Relaxed structures from a DFT study of CNH2 adsorbed on Si/Ti-terminated C54-TiSi2(131) (axes a < b < c)

They can include metastable forms and reference structures, such as a clean host or a free molecule. Learned potentials proposed many of the starting structures, and made any amorphous part.

A slab (CH2NSi48Ti24), relaxed in rev-vdW-DF2 with the first 36 atoms held:
76
Lattice="11.2998 0 0 -0.3276 9.7828 0 0 0 22.5" pbc="T T F"
Ti 2.534 0.134 6.02
Si -0.004 1.211 6
Si 8.731 2.317 6.04
Ti 6.192 3.394 6.02
Si 3.653 4.472 6
Si 1.088 5.578 6.04
Ti 9.849 6.655 6.02
Si 7.311 7.733 6
Si 4.746 8.839 6.04
Si 6.667 0.95 6.576
Si 4.103 2.057 6.615
Ti 1.564 3.134 6.596
Si 10.325 4.211 6.576
Si 7.76 5.317 6.615
Ti 5.221 6.395 6.596
Si 2.682 7.472 6.576
Si 0.117 8.578 6.615
Ti 8.879 9.656 6.596
Si 4.083 0.167 8.302
Si 1.518 1.274 8.342
Ti 10.279 2.351 8.322
Si 7.74 3.428 8.302
Si 5.175 4.535 8.342
Ti 2.636 5.612 8.322
Si 0.098 6.689 8.302
Si 8.832 7.796 8.342
Ti 6.294 8.873 8.322
Si 8.189 1.013 8.918
Ti 5.651 2.09 8.898
Si 3.112 3.168 8.878
Si 0.547 4.274 8.918
Ti 9.308 5.351 8.898
Si 6.769 6.428 8.878
Si 4.204 7.535 8.918
Ti 1.666 8.612 8.898
Si 10.427 9.69 8.878
Si 0.511 2.381 10.613
Si 4.165 5.654 10.622
Si 7.837 8.906 10.611
Si 5.594 0.243 10.658
Ti 3.036 1.321 10.658
Si 9.258 3.52 10.677
Ti 6.701 4.59 10.678
Si 1.612 6.775 10.678
Ti 10.361 7.841 10.673
Si 7.203 2.143 11.164
Ti 2.08 4.302 11.217
Si 10.879 5.41 11.181
Ti 5.737 7.555 11.227
Si 3.234 8.664 11.183
Si 0.943 0 11.288
Ti 9.714 1.051 11.258
Si 4.586 3.271 11.257
Si 8.262 6.523 11.294
Si 4.621 1.282 12.812
Ti 10.834 3.553 12.877
Si 8.325 4.561 12.927
Ti 3.16 6.793 12.884
Si 0.7 7.791 12.9
Si 9.329 8.95 12.941
Ti 7.129 0.324 12.968
Si 1.994 2.461 12.977
Si 5.642 5.705 12.968
Ti 2.223 9.77 13.449
Si 0.043 1.036 13.502
Si 8.909 2.163 13.527
Ti 6.201 3.188 13.518
Si 3.611 4.299 13.493
Ti 9.868 6.519 13.458
Si 7.288 7.549 13.495
Si 4.738 8.649 13.521
Si 1.117 5.375 13.551
C 7.437 1.633 14.49
N 6.804 2.421 15.491
H 6.107 1.923 16.052
H 7.4 3.007 16.084

A slab (CH2NSi48Ti24), relaxed in rev-vdW-DF2 with the first 36 atoms held:
76
Lattice="11.2998 0 0 -0.3276 9.7828 0 0 0 22.5" pbc="T T F"
Ti 2.534 0.134 6.02
Si -0.004 1.211 6
Si 8.731 2.317 6.04
Ti 6.192 3.394 6.02
Si 3.653 4.472 6
Si 1.088 5.578 6.04
Ti 9.849 6.655 6.02
Si 7.311 7.733 6
Si 4.746 8.839 6.04
Si 6.667 0.95 6.576
Si 4.103 2.057 6.615
Ti 1.564 3.134 6.596
Si 10.325 4.211 6.576
Si 7.76 5.317 6.615
Ti 5.221 6.395 6.596
Si 2.682 7.472 6.576
Si 0.117 8.578 6.615
Ti 8.879 9.656 6.596
Si 4.083 0.167 8.302
Si 1.518 1.274 8.342
Ti 10.279 2.351 8.322
Si 7.74 3.428 8.302
Si 5.175 4.535 8.342
Ti 2.636 5.612 8.322
Si 0.098 6.689 8.302
Si 8.832 7.796 8.342
Ti 6.294 8.873 8.322
Si 8.189 1.013 8.918
Ti 5.651 2.09 8.898
Si 3.112 3.168 8.878
Si 0.547 4.274 8.918
Ti 9.308 5.351 8.898
Si 6.769 6.428 8.878
Si 4.204 7.535 8.918
Ti 1.666 8.612 8.898
Si 10.427 9.69 8.878
Si 0.502 2.382 10.591
Ti 6.711 4.578 10.648
Si 4.167 5.638 10.649
Si 7.838 8.922 10.609
Si 5.595 0.269 10.688
Ti 3.043 1.314 10.673
Si 9.242 3.52 10.674
Si 1.619 6.778 10.691
Ti 10.373 7.849 10.685
Ti 9.722 1.054 11.238
Si 7.231 2.147 11.183
Si 4.625 3.234 11.238
Ti 2.071 4.3 11.231
Si 10.879 5.4 11.17
Ti 5.747 7.592 11.189
Si 3.24 8.649 11.184
Si 0.94 0.004 11.312
Si 8.275 6.53 11.252
Si 5.834 5.784 12.831
Ti 7.144 0.288 12.879
Si 1.919 2.343 12.92
Ti 10.771 3.518 12.87
Si 8.324 4.557 12.922
Ti 3.205 6.759 12.932
Si 4.669 1.309 12.959
Si 0.71 7.803 12.957
Si 9.302 8.979 12.956
Ti 9.846 6.529 13.421
Si 8.698 2.155 13.527
Ti 6.164 3.32 13.506
Si 7.286 7.634 13.547
Si 4.776 8.66 13.483
Ti 2.248 9.744 13.459
Si 11.224 1.052 13.572
Si 0.965 5.446 13.574
Si 3.049 4.26 13.651
C 4.739 4.906 14.058
N 5.436 4.488 15.27
H 6.042 5.204 15.686
H 4.83 4.072 15.985

A slab (CH2NSi48Ti24), relaxed in rev-vdW-DF2 with the first 36 atoms held:
76
Lattice="11.2998 0 0 -0.3276 9.7828 0 0 0 22.5" pbc="T T F"
Ti 2.534 0.134 6.02
Si -0.004 1.211 6
Si 8.731 2.317 6.04
Ti 6.192 3.394 6.02
Si 3.653 4.472 6
Si 1.088 5.578 6.04
Ti 9.849 6.655 6.02
Si 7.311 7.733 6
Si 4.746 8.839 6.04
Si 6.667 0.95 6.576
Si 4.103 2.057 6.615
Ti 1.564 3.134 6.596
Si 10.325 4.211 6.576
Si 7.76 5.317 6.615
Ti 5.221 6.395 6.596
Si 2.682 7.472 6.576
Si 0.117 8.578 6.615
Ti 8.879 9.656 6.596
Si 4.083 0.167 8.302
Si 1.518 1.274 8.342
Ti 10.279 2.351 8.322
Si 7.74 3.428 8.302
Si 5.175 4.535 8.342
Ti 2.636 5.612 8.322
Si 0.098 6.689 8.302
Si 8.832 7.796 8.342
Ti 6.294 8.873 8.322
Si 8.189 1.013 8.918
Ti 5.651 2.09 8.898
Si 3.112 3.168 8.878
Si 0.547 4.274 8.918
Ti 9.308 5.351 8.898
Si 6.769 6.428 8.878
Si 4.204 7.535 8.918
Ti 1.666 8.612 8.898
Si 10.427 9.69 8.878
Si 0.516 2.397 10.595
Si 7.837 8.923 10.621
Si 5.611 0.254 10.671
Ti 3.047 1.322 10.674
Si 9.244 3.516 10.663
Ti 6.701 4.591 10.672
Si 4.156 5.654 10.663
Si 1.598 6.778 10.703
Ti 10.363 7.858 10.703
Ti 9.73 1.053 11.222
Si 7.223 2.157 11.178
Si 4.628 3.246 11.195
Si 10.852 5.403 11.152
Ti 5.758 7.57 11.194
Si 3.236 8.656 11.16
Si 0.945 0.022 11.271
Ti 2.068 4.309 11.275
Si 8.257 6.533 11.276
Ti 10.784 3.519 12.846
Ti 7.148 0.305 12.88
Si 4.67 1.339 12.927
Si 1.945 2.43 12.926
Si 8.343 4.559 12.897
Si 5.688 5.725 12.926
Si 0.679 7.84 12.912
Ti 3.154 6.847 12.974
Si 9.285 9.01 12.992
Ti 2.567 0.015 13.421
Ti 6.216 3.277 13.427
Ti 9.843 6.542 13.425
Si 4.784 8.715 13.415
Si 11.255 1.055 13.518
Si 8.739 2.138 13.531
Si 7.281 7.604 13.49
Si 3.695 4.124 13.553
Si 0.949 5.388 13.625
C 2.608 5.326 14.483
N 3.124 6.428 15.191
H 4.05 6.332 15.618
H 2.479 6.962 15.776

A slab (CH2NSi48Ti24), relaxed in rev-vdW-DF2 with the first 36 atoms held:
76
Lattice="11.2998 0 0 -0.3276 9.7828 0 0 0 22.5" pbc="T T F"
Ti 2.534 0.134 6.02
Si -0.004 1.211 6
Si 8.731 2.317 6.04
Ti 6.192 3.394 6.02
Si 3.653 4.472 6
Si 1.088 5.578 6.04
Ti 9.849 6.655 6.02
Si 7.311 7.733 6
Si 4.746 8.839 6.04
Si 6.667 0.95 6.576
Si 4.103 2.057 6.615
Ti 1.564 3.134 6.596
Si 10.325 4.211 6.576
Si 7.76 5.317 6.615
Ti 5.221 6.395 6.596
Si 2.682 7.472 6.576
Si 0.117 8.578 6.615
Ti 8.879 9.656 6.596
Si 4.083 0.167 8.302
Si 1.518 1.274 8.342
Ti 10.279 2.351 8.322
Si 7.74 3.428 8.302
Si 5.175 4.535 8.342
Ti 2.636 5.612 8.322
Si 0.098 6.689 8.302
Si 8.832 7.796 8.342
Ti 6.294 8.873 8.322
Si 8.189 1.013 8.918
Ti 5.651 2.09 8.898
Si 3.112 3.168 8.878
Si 0.547 4.274 8.918
Ti 9.308 5.351 8.898
Si 6.769 6.428 8.878
Si 4.204 7.535 8.918
Ti 1.666 8.612 8.898
Si 10.427 9.69 8.878
Si 0.522 2.382 10.604
Si 4.173 5.648 10.621
Si 7.826 8.922 10.628
Si 5.595 0.249 10.673
Ti 3.04 1.32 10.659
Si 9.261 3.515 10.669
Ti 6.705 4.581 10.668
Si 1.608 6.775 10.678
Ti 10.359 7.855 10.678
Ti 9.733 1.044 11.23
Si 7.211 2.134 11.194
Ti 2.081 4.304 11.227
Si 10.878 5.417 11.176
Ti 5.743 7.564 11.243
Si 3.228 8.662 11.183
Si 0.953 0.001 11.287
Si 4.592 3.265 11.258
Si 8.258 6.526 11.267
Si 4.612 1.296 12.841
Ti 10.836 3.551 12.856
Si 8.321 4.55 12.906
Ti 3.141 6.778 12.88
Si 0.69 7.802 12.91
Si 9.338 8.972 12.949
Ti 7.125 0.319 13.026
Si 1.996 2.457 12.974
Si 5.609 5.7 12.956
Si 7.326 7.474 13.448
Si 0.01 1.06 13.506
Si 8.866 2.23 13.532
Ti 6.213 3.176 13.502
Si 3.628 4.298 13.51
Si 1.088 5.387 13.536
Ti 9.856 6.52 13.453
Si 4.676 8.652 13.476
Ti 2.215 9.773 13.456
C 7.404 1.824 14.576
N 7.278 0.595 15.252
H 8.101 0.199 15.714
H 6.425 0.443 15.794
